Relaxed structures from a DFT study of the fcc Rh(111) / 7.1 N atoms per nm² / fcc Rh(111) junction

They can include metastable forms and reference structures, such as a clean host or a free molecule. Learned potentials proposed many of the starting structures, and made any amorphous part.

One of the parted halves (N3Rh45), relaxed in r2SCAN with the first 18 atoms held:
48
Lattice="8.0626 0 0 -4.0313 6.9825 0 0 0 34" pbc="T T F"
Rh 0 1.552 6.5
Rh 2.688 1.552 6.5
Rh 5.375 1.552 6.5
Rh -1.344 3.879 6.5
Rh 1.344 3.879 6.5
Rh 4.031 3.879 6.5
Rh -2.688 6.207 6.5
Rh 0 6.207 6.5
Rh 2.688 6.207 6.5
Rh 1.344 0.776 8.694
Rh 4.031 0.776 8.694
Rh 6.719 0.776 8.694
Rh 0 3.103 8.694
Rh 2.688 3.103 8.694
Rh 5.375 3.103 8.694
Rh -1.344 5.431 8.694
Rh 1.344 5.431 8.694
Rh 4.031 5.431 8.694
Rh 1.343 2.324 10.867
Rh 4.031 2.326 10.868
Rh 6.719 2.326 10.868
Rh -0.001 4.653 10.869
Rh 2.688 4.653 10.868
Rh 5.375 4.653 10.866
Rh -1.344 6.982 10.868
Rh 1.343 6.979 10.867
Rh 4.03 6.981 10.868
Rh 5.374 1.55 13.005
Rh 1.344 3.878 13.005
Rh -2.687 6.206 13.005
Rh 0 1.549 13.082
Rh 2.687 1.55 13.083
Rh -1.344 3.876 13.082
Rh 4.031 3.877 13.082
Rh 0 6.204 13.082
Rh 2.687 6.204 13.082
Rh 1.343 0.788 15.298
Rh 4.022 0.77 15.296
Rh 6.728 0.769 15.297
Rh -0.009 3.097 15.296
Rh 2.697 3.097 15.298
Rh 5.375 3.115 15.298
Rh -1.336 5.425 15.297
Rh 1.344 5.443 15.298
Rh 4.023 5.425 15.295
N 1.343 3.881 16.35
N 5.375 1.553 16.351
N -2.687 6.207 16.351

One of the parted halves (NRh45), relaxed in r2SCAN with the first 18 atoms held:
46
Lattice="8.0626 0 0 -4.0313 6.9825 0 0 0 34" pbc="T T F"
Rh -1.321 2.291 24.645
Rh 1.367 2.291 24.645
Rh 4.055 2.291 24.645
Rh -2.664 4.618 24.645
Rh 0.023 4.618 24.645
Rh 2.711 4.618 24.645
Rh -4.008 6.946 24.645
Rh -1.321 6.946 24.645
Rh 1.367 6.946 24.645
Rh 1.367 0.739 26.839
Rh 4.055 0.739 26.839
Rh 6.742 0.739 26.839
Rh 0.023 3.067 26.839
Rh 2.711 3.067 26.839
Rh 5.398 3.067 26.839
Rh -1.321 5.394 26.839
Rh 1.367 5.394 26.839
Rh 4.055 5.394 26.839
N 0.023 3.072 17.056
Rh 1.415 2.268 18.044
Rh 6.694 2.268 18.044
Rh 0.023 4.679 18.042
Rh 4.055 2.296 18.099
Rh 2.751 4.645 18.134
Rh 5.358 4.645 18.134
Rh 4.054 6.905 18.135
Rh -1.321 6.951 18.1
Rh 1.367 6.951 18.1
Rh 4.054 0.742 20.269
Rh 1.364 0.75 20.268
Rh 6.746 0.751 20.268
Rh 0.023 3.07 20.318
Rh 2.702 3.068 20.267
Rh 5.407 3.068 20.268
Rh -1.315 5.389 20.267
Rh 1.361 5.389 20.267
Rh 4.055 5.397 20.289
Rh 0.023 1.509 22.464
Rh 2.713 1.515 22.459
Rh 5.396 1.514 22.459
Rh -1.326 3.847 22.465
Rh 1.372 3.847 22.465
Rh 4.055 3.846 22.467
Rh -2.666 6.169 22.467
Rh 0.023 6.173 22.46
Rh 2.712 6.17 22.467
